Y10Ga3As3 (P-62m)

The starting structure is a guess, made by putting other elements into a known structure and scaling its cell.

Method
Structure relaxed by r2SCAN in our DFT code. Also run on that structure: MS2 (GPAW). Relaxed separately: PBEsol (our DFT code) and the machine-learned potential MACE-MPA-0.

Computing times, on virtual CPUs of a shared AMD EPYC server
Method | k-points | One run
r2SCAN (our DFT code) | 5×5×5 | 98 s on 1 CPU
r2SCAN (VASP) | 5×5×5 | not given
PBEsol (our DFT code) | 5×5×5 | 49 s on 1 CPU
MS2 (GPAW) | 5×5×5 | not given
SCAN+rVV10 (VASP) | 5×5×5 | not given
HSE06 (our DFT code) | 5×5×5 | 64 s on 12 CPUs
HISS (our DFT code) | 5×5×5 | 56 s on 12 CPUs
MACE-MPA-0 | n/a | under 1 s on 1 CPU
One run is the wall time to compute the 16-atom cell from scratch, at fixed geometry with those k-points, plus any analysis of its bands, orbitals and charges, which differs between methods.

The density of states is a broadened average over interpolated bands, and can be 20% or more from the value at the Fermi level itself.

Properties
Property | Method and value
Formation energy (eV/atom) | r2SCAN gives −0.980, PBEsol gives −0.880, MACE-MPA-0 gives −0.844
Bulk modulus (GPa) | MACE-MPA-0 gives 61
Density of states within 0.4 eV of E_F (states/eV per atom) | r2SCAN gives 0.60, PBEsol gives 0.78, MS2 gives 0.66
Shear modulus (GPa) | MACE-MPA-0 gives 38

Stability
At 0 K, PBEsol finds a vibration that is very soft or unstable, though the hybrid HSE06 in our DFT code finds no imaginary vibration at the zone centre.

Structure
The crystal is hexagonal (P-62m). Its primitive cell in POSCAR format:
Y10Ga3As3
1.0
8.4964 0 0
-4.2482 7.3581 0
0 0 6.4422
Ga As Y
3 3 10
Direct
0.6047 0 0
0.3953 0.3953 0
0 0.6047 0
0.3915 0 0.5
0.6085 0.6085 0.5
0 0.3915 0.5
0.241 0 0
0.759 0.759 0
0 0.241 0
0.7572 0 0.5
0.2428 0.2428 0.5
0 0.7572 0.5
0.3333 0.6667 0.2469
0.3333 0.6667 0.7531
0.6667 0.3333 0.2469
0.6667 0.3333 0.7531